Relaxed surfaces of CsPrGaPS2 (Cmcm)

Miller indices refer to the conventional cell with roughly a = 4.1 Å, b = 15.3 Å, c = 11.1 Å. A slab's termination, or an adsorbate's site, needn't be the most stable one. Unless it was free, the lattice is the bulk crystal's, which may come from another functional.

A (010) slab (4 Cs, 4 Ga, 4 P, 4 Pr and 8 S atoms), relaxed in r2SCAN+rVV10:
24
Lattice="4.0754 0 0 0 11.2028 0 0 0 32.1888" pbc="T T F"
Cs 0 2.801 8.521
S 2.038 0.923 10.401
S 2.038 4.678 10.401
P 0 8.402 11.216
Ga 2.038 2.801 11.809
Pr 0 5.659 12.2
Pr 0 11.145 12.2
Ga 2.038 8.402 12.57
P 0 2.801 13.116
S 2.038 6.504 13.982
S 2.038 10.3 13.982
Cs 2.038 2.801 16.008
Cs 0 8.402 16.181
S 0 0.903 18.207
S 0 4.698 18.207
P 2.038 8.402 19.073
Ga 0 2.801 19.619
Pr 2.038 0.057 19.989
Pr 2.038 5.544 19.989
Ga 0 8.402 20.38
P 2.038 2.801 20.973
S 0 6.525 21.788
S 0 10.279 21.788
Cs 2.038 8.402 23.668

A (010) slab (4 Cs, 4 Ga, 4 P, 4 Pr and 8 S atoms), relaxed in r2SCAN+rVV10:
24
Lattice="4.0754 0 0 0 11.2028 0 0 0 31.7871" pbc="T T F"
Cs 0 8.402 8.64
S 0 0.819 10.184
S 0 4.782 10.184
P 2.038 8.402 11.199
Ga 0 2.801 11.406
Pr 2.038 0.045 12.015
Pr 2.038 5.557 12.015
Ga 0 8.402 12.56
P 2.038 2.801 12.818
S 0 6.491 13.851
S 0 10.313 13.851
Cs 0 2.801 15.727
Cs 2.038 8.402 16.06
S 2.038 0.889 17.936
S 2.038 4.712 17.936
P 0 8.402 18.969
Ga 2.038 2.801 19.227
Pr 0 5.646 19.772
Pr 0 11.158 19.772
Ga 2.038 8.402 20.381
P 0 2.801 20.588
S 2.038 6.421 21.603
S 2.038 10.384 21.603
Cs 2.038 2.801 23.147

A (130) slab (8 Cs, 8 Ga, 8 P, 8 Pr and 16 S atoms), relaxed in r2SCAN+rVV10:
48
Lattice="9.9132 0 0 0 11.2028 0 0 0 28.6568" pbc="T T F"
Cs 0.693 2.801 8.68
S 7.574 0.907 8.79
Ga 6.461 2.801 8.778
S 7.574 4.694 8.79
P 4.172 2.801 9.027
Pr 5.054 5.686 9.664
Pr 5.054 11.118 9.664
S 2.32 6.472 9.974
Cs 9.242 8.402 10.043
S 2.32 10.333 9.974
P 5.591 8.402 10.154
Ga 3.344 8.402 10.848
Ga 3.976 2.801 11.422
Cs 8.123 2.801 12.047
S 5.079 0.893 12.247
P 1.692 2.801 12.169
S 5.079 4.708 12.247
Pr 2.348 5.634 12.698
Pr 2.348 11.17 12.698
S 9.59 6.493 13.217
S 9.59 10.311 13.217
P 3.033 8.402 13.297
Cs 6.615 8.402 13.481
Ga 0.736 8.402 14.051
Ga 1.498 2.801 14.605
Cs 5.533 2.801 15.176
S 2.557 0.892 15.44
P 9.115 2.801 15.36
S 2.557 4.709 15.44
Pr 9.8 0.033 15.958
Pr 9.8 5.568 15.958
S 7.068 6.494 16.41
S 7.068 10.31 16.41
P 0.542 8.402 16.488
Cs 4.025 8.402 16.61
Ga 8.171 8.402 17.235
Ga 8.803 2.801 17.809
P 6.557 2.801 18.503
Cs 2.906 2.801 18.614
S 9.827 0.87 18.683
S 9.827 4.731 18.683
Pr 7.093 0.085 18.993
Pr 7.093 5.517 18.993
P 7.975 8.402 19.63
S 4.573 6.508 19.867
Ga 5.687 8.402 19.878
S 4.573 10.296 19.867
Cs 1.541 8.402 19.977

A (011) slab (6 Cs, 6 Ga, 6 P, 6 Pr and 12 S atoms), relaxed in r2SCAN+rVV10:
36
Lattice="4.0754 0 0 0 19.2122 0 0 0 30.5577" pbc="T T F"
Ga 0 1.101 8.428
P 2.038 2.21 8.724
S 0 18.113 8.983
S 2.038 7.418 10.419
Cs 0 4.502 10.663
Pr 2.038 19 10.731
Pr 0 9.461 10.874
S 2.038 11.296 10.978
Cs 0 14.044 11.119
S 0 0.759 12.534
P 2.038 16.649 12.484
Ga 2.038 7.379 12.723
Ga 0 17.761 13.269
S 2.038 5.184 13.509
P 0 8.488 13.536
S 0 13.769 14.944
Cs 2.038 10.863 15.183
Pr 0 6.147 15.279
Pr 2.038 15.754 15.279
Cs 2.038 1.432 15.374
S 0 17.738 15.614
P 0 3.807 17.022
S 2.038 7.111 17.049
Ga 0 13.746 17.289
Ga 2.038 4.916 17.834
S 0 11.536 18.024
P 2.038 14.858 18.074
Cs 0 17.463 19.438
S 2.038 0.999 19.58
Pr 0 2.834 19.684
Pr 2.038 12.507 19.827
Cs 0 7.793 19.895
S 2.038 4.877 20.139
S 0 13.394 21.575
P 2.038 10.084 21.834
Ga 0 11.194 22.13

A (041) slab (6 Cs, 6 Ga, 6 P, 6 Pr and 12 S atoms), relaxed in r2SCAN+rVV10 with the first 19 atoms held:
36
Lattice="4.0754 0 0 2.0377 23.7258 0 0 0 30.4487" pbc="T T F"
S 2.038 1.284 12.457
P 2.038 21.221 12.82
Pr 2.038 18.28 12.891
P 2.038 15.339 12.962
S 4.075 11.55 13.325
Cs 4.075 3.805 13.907
Ga 4.075 15.784 14.238
S 4.075 7.954 14.578
Pr 2.038 12.99 14.733
S 4.075 18.027 14.889
Ga 4.075 10.197 15.229
Cs 4.075 22.175 15.56
S 4.075 14.43 16.141
P 2.038 10.642 16.505
P 2.038 4.76 16.647
Pr 2.038 7.701 16.576
S 4.075 0.971 17.01
Cs 2.038 16.952 17.592
Ga 4.075 5.204 17.923
Cs 2.038 19.871 8.477
S 4.075 22.292 9.659
S 4.075 18.658 10.826
Pr 2.038 23.609 11.333
Ga 4.075 20.853 11.538
Cs 2.038 9.219 12.18
S 2.038 21.074 18.254
Pr 2.038 2.292 18.464
S 4.075 7.448 18.573
Ga 2.038 23.295 18.957
S 4.075 3.887 19.814
P 2.038 0.049 20.232
Pr 4.075 20.844 20.333
P 4.075 17.644 20.39
Cs 2.038 6.278 21.052
Ga 2.038 18.343 21.289
S 2.038 20.395 22.218

A (010) slab (8 Cs, 8 Ga, 8 P, 8 Pr and 16 S atoms), relaxed in r2SCAN+rVV10:
48
Lattice="8.1508 0 0 0 11.2028 0 0 0 32.1888" pbc="T T F"
Cs 0.037 2.801 8.472
Cs 6.103 8.402 8.733
S 2.028 0.897 10.411
S 6.13 0.868 10.371
S 2.028 4.705 10.411
S 6.13 4.733 10.371
P 0.015 8.402 11.314
P 4.058 8.402 11.304
Ga 2.053 2.801 11.735
Ga 6.101 2.801 11.709
Pr 4.073 0.003 12.179
Pr 0.005 5.606 12.23
Pr 4.073 5.598 12.179
Pr 0.005 11.198 12.23
Ga 2.042 8.402 12.658
Ga 6.108 8.402 12.665
P 4.093 2.801 13.081
P 8.136 2.801 13.076
S 2.054 6.499 14.01
S 6.098 6.496 14.012
S 2.054 10.305 14.01
S 6.098 10.309 14.012
Cs 2.037 2.801 15.97
Cs 6.115 2.801 15.986
Cs 4.076 8.402 16.219
Cs 8.149 8.402 16.202
S 0.015 0.894 18.177
S 4.059 0.898 18.178
S 0.015 4.707 18.177
S 4.059 4.704 18.178
P 2.021 8.402 19.108
P 6.128 8.402 19.113
Ga 0.005 2.801 19.523
Ga 4.071 2.801 19.531
Pr 6.108 0.004 19.958
Pr 2.041 5.604 20.01
Pr 6.108 5.597 19.958
Pr 2.041 11.2 20.01
Ga 0.013 8.402 20.479
Ga 4.06 8.402 20.453
P 2.055 2.801 20.885
P 6.098 2.801 20.875
S 4.086 6.498 21.778
S 8.134 6.469 21.817
S 4.086 10.306 21.778
S 8.134 10.335 21.817
Cs 0.01 2.801 23.455
Cs 6.076 8.402 23.717
